Relaxed structures: F-43m ZnTe(110) on Fd-3m Ca2Ta2O7(110)

3 cells of ZnTe(110) on 1 of Ca2Ta2O7(110), with [1-1-2] along [1-10]; the film is strained by −1.2% and −1.2% in the plane and +1.0% along its normal. The learned potential PET-MAD placed the film on the substrate, for up to three pairs of terminations. DFT then relaxed up to 6 Å on each side of the interface, with the rest of the substrate held and the rest of the film rigid, and the same atoms of each slab alone.

The interface (20 Ca, 70 O, 20 Ta, 27 Te and 27 Zn atoms), relaxed in r2SCAN+rVV10:
164
Lattice="7.3624 0 0 0 10.412 0 0 0 53.76" pbc="T T F"
O 1.496 2.85 7.235
O 5.858 2.854 7.238
Ta 7.36 3.796 7.733
Ca 3.674 3.957 7.743
O 1.374 5.404 7.992
O 5.997 5.409 7.992
O 3.683 6.171 9.152
Ca 1.878 1.303 9.356
Ca 5.479 1.301 9.358
O 3.678 2.781 9.502
O 7.361 3.283 9.534
Ta 1.757 6.418 9.546
Ta 5.605 6.418 9.547
O 0.001 7.269 9.46
O 3.68 10.106 9.491
O 7.361 0.306 9.686
O 2.258 7.916 10.702
O 5.108 7.92 10.703
O 1.47 5.216 10.931
O 5.891 5.217 10.932
Ta 3.681 9.238 11.109
Ca 0 9.182 11.241
Ta 0 3.818 11.407
Ca 3.681 3.782 11.464
O 2.255 0.044 11.769
O 5.104 0.046 11.771
O 1.455 2.666 11.753
O 5.905 2.667 11.752
O 0 0.595 13.165
Ta 1.841 1.302 13.165
Ta 5.522 1.302 13.165
O 3.681 2.008 13.165
O 0 4.611 13.165
O 3.681 5.206 13.165
Ca 1.841 6.508 13.165
Ca 5.522 6.508 13.165
O 0 7.809 13.165
O 3.681 8.404 13.165
O 2.261 0 14.585
O 5.101 0 14.585
O 1.42 2.603 14.585
O 5.943 2.603 14.585
Ta 0 3.905 15.006
Ca 3.681 3.905 15.006
Ca 0 9.111 15.006
Ta 3.681 9.111 15.006
O 1.42 5.206 15.426
O 5.943 5.206 15.426
O 2.261 7.809 15.426
O 5.101 7.809 15.426
O 0 0 16.846
Ca 1.841 1.302 16.846
Ca 5.522 1.302 16.846
O 3.681 2.603 16.846
O 0 3.198 16.846
O 3.681 5.801 16.846
Ta 1.841 6.508 16.846
Ta 5.522 6.508 16.846
O 0 7.214 16.846
O 3.681 9.817 16.846
O 1.42 5.206 18.266
O 5.943 5.206 18.266
O 2.261 7.809 18.266
O 5.101 7.809 18.266
Ta 0 3.905 18.687
Ca 3.681 3.905 18.687
Ca 0 9.111 18.687
Ta 3.681 9.111 18.687
O 2.261 0 19.108
O 5.101 0 19.108
O 1.42 2.603 19.108
O 5.943 2.603 19.108
O 0.001 0.627 20.502
Ta 1.852 1.258 20.511
Ta 5.512 1.258 20.486
O 3.682 2.036 20.506
O 3.675 5.249 20.504
Ca 1.889 6.626 20.462
Ca 5.469 6.639 20.505
O 0.007 7.84 20.54
O 3.687 8.454 20.525
O 0.017 4.607 20.555
O 2.279 0.019 21.9
O 5.117 0.046 21.932
O 5.926 2.63 21.908
O 1.443 2.628 21.971
Ca 3.695 3.8 22.194
Ta 7.348 3.79 22.321
Ca 0.033 9.166 22.454
Ta 3.704 9.223 22.586
O 5.877 5.234 22.706
O 1.479 5.186 22.83
O 2.247 7.898 22.902
O 5.13 7.914 22.884
O 0.072 0.292 23.964
Ca 5.531 1.259 24.093
Ta 5.607 6.412 24.099
Ta 1.764 6.47 24.116
O 3.832 2.812 24.169
O 7.16 3.288 24.212
O 0.002 7.274 24.22
O 3.701 10.067 24.202
Ca 1.945 1.321 24.306
O 3.683 6.234 24.506
O 5.972 5.317 25.56
O 1.455 5.457 25.735
Ca 3.666 4.097 25.89
Ta 0.219 3.914 25.987
O 1.658 2.799 26.11
O 6.449 3.284 27.267
Te 5.686 0.143 28.714
Te 0.842 7.124 28.753
Zn 5.83 2.731 29.027
Te 3.37 3.71 29.007
Zn 0.561 9.583 29.459
Zn 3.071 6.182 29.579
Zn 7.152 6.333 31.039
Zn 4.69 9.893 31.025
Te 7.07 3.717 31.116
Te 2.173 0.256 31.154
Zn 2.161 2.874 31.165
Te 4.69 7.265 31.222
Te 5.846 0.27 33.28
Zn 5.887 2.886 33.303
Te 3.407 3.732 33.315
Zn 3.418 6.35 33.336
Te 0.941 7.19 33.279
Zn 0.959 9.812 33.328
Te 2.182 0.268 35.476
Zn 2.2 2.883 35.477
Te 7.09 3.739 35.476
Zn 7.108 6.354 35.477
Te 4.636 7.209 35.476
Zn 4.654 9.825 35.477
Te 5.864 0.268 37.648
Zn 5.881 2.883 37.649
Te 3.409 3.739 37.648
Zn 3.427 6.354 37.649
Te 0.955 7.209 37.648
Zn 0.973 9.825 37.649
Te 2.182 0.268 39.821
Zn 2.2 2.883 39.821
Te 7.09 3.739 39.821
Zn 7.108 6.354 39.821
Te 4.636 7.209 39.821
Zn 4.654 9.825 39.821
Te 5.85 0.256 42.008
Zn 5.874 2.877 41.961
Te 3.396 3.727 42.008
Zn 3.42 6.347 41.961
Te 0.941 7.198 42.008
Zn 0.966 9.818 41.961
Te 2.193 0.271 44.122
Te 7.101 3.742 44.122
Te 4.647 7.212 44.122
Zn 2.223 2.896 44.246
Zn 7.132 6.366 44.246
Zn 4.678 9.837 44.246
Zn 5.501 2.606 45.787
Zn 3.047 6.077 45.787
Zn 0.593 9.547 45.787
Te 5.729 0.163 46.534
Te 3.275 3.633 46.534
Te 0.821 7.104 46.534

The slab of Fd-3m Ca2Ta2O7(110) alone (20 Ca, 70 O and 20 Ta atoms), relaxed in r2SCAN+rVV10:
110
Lattice="7.3624 0 0 0 10.412 0 0 0 33.6" pbc="T T F"
O 1.496 2.85 7.212
O 5.858 2.854 7.215
Ta 7.36 3.796 7.71
Ca 3.674 3.957 7.72
O 1.374 5.404 7.969
O 5.997 5.409 7.969
O 3.683 6.171 9.129
Ca 1.878 1.303 9.333
Ca 5.479 1.301 9.335
O 0.001 7.269 9.437
O 3.678 2.781 9.479
O 7.361 3.283 9.511
Ta 1.757 6.418 9.524
Ta 5.605 6.418 9.524
O 3.68 10.106 9.468
O 7.361 0.306 9.663
O 2.258 7.916 10.679
O 5.108 7.92 10.68
O 1.47 5.216 10.908
O 5.891 5.217 10.909
Ta 3.681 9.238 11.086
Ca 0 9.182 11.218
Ta 0 3.818 11.384
Ca 3.681 3.782 11.441
O 2.255 0.044 11.746
O 5.104 0.046 11.748
O 1.455 2.666 11.73
O 5.905 2.667 11.729
O 0 0.595 13.142
Ta 1.841 1.302 13.142
Ta 5.522 1.302 13.142
O 3.681 2.008 13.142
O 0 4.611 13.142
O 3.681 5.206 13.142
Ca 1.841 6.508 13.142
Ca 5.522 6.508 13.142
O 0 7.809 13.142
O 3.681 8.404 13.142
O 2.261 0 14.562
O 5.101 0 14.562
O 1.42 2.603 14.562
O 5.943 2.603 14.562
Ta 0 3.905 14.983
Ca 3.681 3.905 14.983
Ca 0 9.111 14.983
Ta 3.681 9.111 14.983
O 1.42 5.206 15.403
O 5.943 5.206 15.403
O 2.261 7.809 15.403
O 5.101 7.809 15.403
O 0 0 16.823
Ca 1.841 1.302 16.823
Ca 5.522 1.302 16.823
O 3.681 2.603 16.823
O 0 3.198 16.823
O 3.681 5.801 16.823
Ta 1.841 6.508 16.823
Ta 5.522 6.508 16.823
O 0 7.214 16.823
O 3.681 9.817 16.823
O 1.42 5.206 18.243
O 5.943 5.206 18.243
O 2.261 7.809 18.243
O 5.101 7.809 18.243
Ta 0 3.905 18.664
Ca 3.681 3.905 18.664
Ca 0 9.111 18.664
Ta 3.681 9.111 18.664
O 2.261 0 19.085
O 5.101 0 19.085
O 1.42 2.603 19.085
O 5.943 2.603 19.085
O 0.001 0.631 20.484
Ta 1.854 1.252 20.483
Ta 5.511 1.251 20.483
O 3.682 2.032 20.483
O 0.001 4.678 20.503
O 3.681 5.264 20.476
Ca 1.896 6.658 20.467
Ca 5.464 6.66 20.469
O 0 7.865 20.544
O 3.681 8.469 20.516
O 2.256 0.043 21.913
O 5.108 0.043 21.913
O 1.44 2.661 21.883
O 5.924 2.661 21.882
Ta 0.001 3.829 22.222
Ca 3.682 3.813 22.159
Ca 0.001 9.185 22.482
Ta 3.682 9.263 22.621
O 1.485 5.221 22.741
O 5.878 5.221 22.74
O 2.26 7.933 22.963
O 5.103 7.932 22.961
O 0.001 0.321 23.997
O 3.682 2.827 24.14
O 0 3.288 24.113
Ta 1.759 6.422 24.114
Ta 5.604 6.422 24.113
O 0 7.271 24.184
O 3.682 10.137 24.22
Ca 1.859 1.362 24.294
Ca 5.505 1.362 24.295
O 3.682 6.185 24.518
O 1.367 5.41 25.666
O 5.997 5.41 25.665
Ta 0.001 3.808 25.908
Ca 3.681 3.977 25.91
O 1.501 2.858 26.395
O 5.864 2.857 26.397

The strained slab of F-43m ZnTe(110) alone (27 Te and 27 Zn atoms), relaxed in r2SCAN+rVV10:
54
Lattice="7.3624 0 0 0 10.412 0 0 0 32" pbc="T T F"
Te 5.745 0.168 7.117
Te 3.289 3.637 7.114
Te 0.835 7.107 7.116
Zn 5.516 2.611 7.857
Zn 3.063 6.08 7.859
Zn 0.609 9.55 7.861
Zn 2.24 2.896 9.403
Zn 7.147 6.368 9.404
Zn 4.694 9.838 9.405
Te 2.207 0.27 9.529
Te 7.115 3.74 9.527
Te 4.661 7.212 9.528
Te 5.869 0.257 11.639
Te 3.413 3.727 11.638
Te 0.962 7.197 11.639
Zn 5.891 2.877 11.689
Zn 3.439 6.346 11.689
Zn 0.985 9.817 11.69
Te 2.206 0.269 13.828
Zn 2.224 2.884 13.828
Te 7.114 3.739 13.828
Zn 7.132 6.355 13.828
Te 4.66 7.21 13.828
Zn 4.678 9.825 13.828
Te 5.887 0.269 16
Zn 5.905 2.884 16
Te 3.433 3.739 16
Zn 3.451 6.355 16
Te 0.979 7.21 16
Zn 0.997 9.825 16
Te 2.206 0.269 18.172
Zn 2.224 2.884 18.173
Te 7.114 3.739 18.172
Zn 7.132 6.355 18.173
Te 4.66 7.21 18.172
Zn 4.678 9.825 18.173
Zn 5.898 2.877 20.313
Zn 3.443 6.348 20.313
Zn 0.989 9.819 20.313
Te 5.874 0.257 20.359
Te 3.42 3.728 20.359
Te 0.965 7.199 20.359
Te 2.217 0.272 22.474
Te 7.125 3.742 22.474
Te 4.671 7.213 22.474
Zn 2.247 2.896 22.598
Zn 7.156 6.367 22.598
Zn 4.701 9.838 22.598
Zn 5.525 2.607 24.139
Zn 3.071 6.077 24.139
Zn 0.616 9.548 24.139
Te 5.753 0.163 24.886
Te 3.299 3.634 24.886
Te 0.845 7.105 24.886
